Relaxed structures from a DFT study of these cases:
- Al on W's site in W (Pm-3n)
- dissolved Al in W (Pm-3n)
- Al migration by the vacancy mechanism in W (Pm-3n)

They can include metastable forms and reference structures, such as a clean host or a free molecule. Learned potentials proposed many of the starting structures, and made any amorphous part.

The perfect supercell (W128), relaxed in r2SCAN:
128
Lattice="10.1079 0 10.1079 0 10.1079 10.1079 -10.1079 0 10.1079" pbc="T T T"
W -1.267 0 2.526
W 1.259 0 2.526
W -0.004 2.527 3.79
W -0.004 0 5.053
W 5.05 0 5.053
W -2.531 1.264 5.053
W 2.523 1.264 5.053
W -0.004 2.527 6.317
W -6.321 0 7.58
W -3.795 0 7.58
W -1.267 0 7.58
W 1.259 0 7.58
W 3.787 0 7.58
W 6.313 0 7.58
W -2.531 2.527 7.58
W 2.523 2.527 7.58
W -1.267 5.054 7.58
W 1.259 5.054 7.58
W -5.058 2.527 8.844
W -0.004 2.527 8.844
W 5.05 2.527 8.843
W -0.004 7.581 8.844
W -5.058 0 10.107
W -0.004 0 10.107
W 5.05 0 10.107
W 10.104 0 10.107
W -7.585 1.264 10.107
W -2.531 1.264 10.107
W 2.523 1.264 10.107
W 7.577 1.264 10.107
W -2.531 3.79 10.107
W 2.523 3.789 10.107
W -0.004 5.054 10.107
W 5.05 5.054 10.107
W -2.531 6.318 10.107
W 2.523 6.318 10.107
W -5.058 2.527 11.37
W -0.004 2.527 11.371
W 5.05 2.527 11.37
W -0.004 7.581 11.37
W -6.321 0 12.634
W -3.795 0 12.634
W -1.267 0 12.634
W 1.259 0 12.634
W 3.787 0 12.634
W 6.312 0 12.634
W -7.585 2.527 12.634
W -2.531 2.527 12.634
W 2.523 2.527 12.634
W 7.577 2.527 12.634
W -6.32 5.054 12.634
W -3.795 5.054 12.634
W -1.266 5.054 12.634
W 1.259 5.054 12.634
W 3.788 5.054 12.634
W 6.313 5.054 12.634
W -2.531 7.581 12.634
W 2.523 7.581 12.634
W -5.058 2.527 13.897
W -0.004 2.527 13.898
W 5.05 2.527 13.897
W -5.058 7.581 13.898
W -0.004 7.581 13.898
W 5.05 7.581 13.898
W -0.004 0 15.161
W 5.05 0 15.161
W -2.531 1.264 15.161
W 2.523 1.264 15.161
W -7.585 3.79 15.161
W -2.531 3.789 15.161
W 2.523 3.79 15.161
W 7.577 3.789 15.161
W -5.058 5.054 15.161
W -0.004 5.054 15.161
W 5.05 5.054 15.161
W 10.104 5.054 15.161
W -7.585 6.318 15.161
W -2.531 6.318 15.161
W 2.523 6.318 15.161
W 7.577 6.318 15.161
W -2.531 8.843 15.161
W 2.523 8.844 15.161
W -5.058 2.527 16.424
W -0.004 2.527 16.424
W 5.05 2.527 16.424
W -5.058 7.581 16.425
W -0.004 7.581 16.424
W 5.05 7.581 16.425
W -1.267 0 17.688
W 1.259 0 17.688
W -2.531 2.527 17.688
W 2.523 2.527 17.688
W -6.321 5.054 17.688
W -3.795 5.054 17.688
W -1.266 5.054 17.688
W 1.259 5.054 17.688
W 3.787 5.054 17.688
W 6.313 5.054 17.688
W -7.585 7.581 17.688
W -2.531 7.581 17.688
W 2.523 7.581 17.688
W 7.577 7.581 17.688
W -0.004 2.527 18.951
W -5.058 7.581 18.952
W -0.004 7.581 18.951
W 5.05 7.581 18.952
W -2.531 3.79 20.215
W 2.523 3.789 20.215
W -0.004 5.054 20.215
W 5.05 5.054 20.215
W -2.531 6.318 20.215
W 2.523 6.318 20.215
W -7.585 8.843 20.215
W -2.531 8.843 20.215
W 2.523 8.843 20.215
W 7.577 8.844 20.215
W -0.004 2.527 21.478
W -5.058 7.581 21.479
W -0.004 7.581 21.478
W 5.05 7.581 21.479
W -1.266 5.054 22.742
W 1.259 5.054 22.742
W -2.531 7.581 22.742
W 2.523 7.581 22.742
W -0.004 7.581 24.005
W -2.531 8.843 25.269
W 2.523 8.844 25.269
W -0.004 7.581 26.532
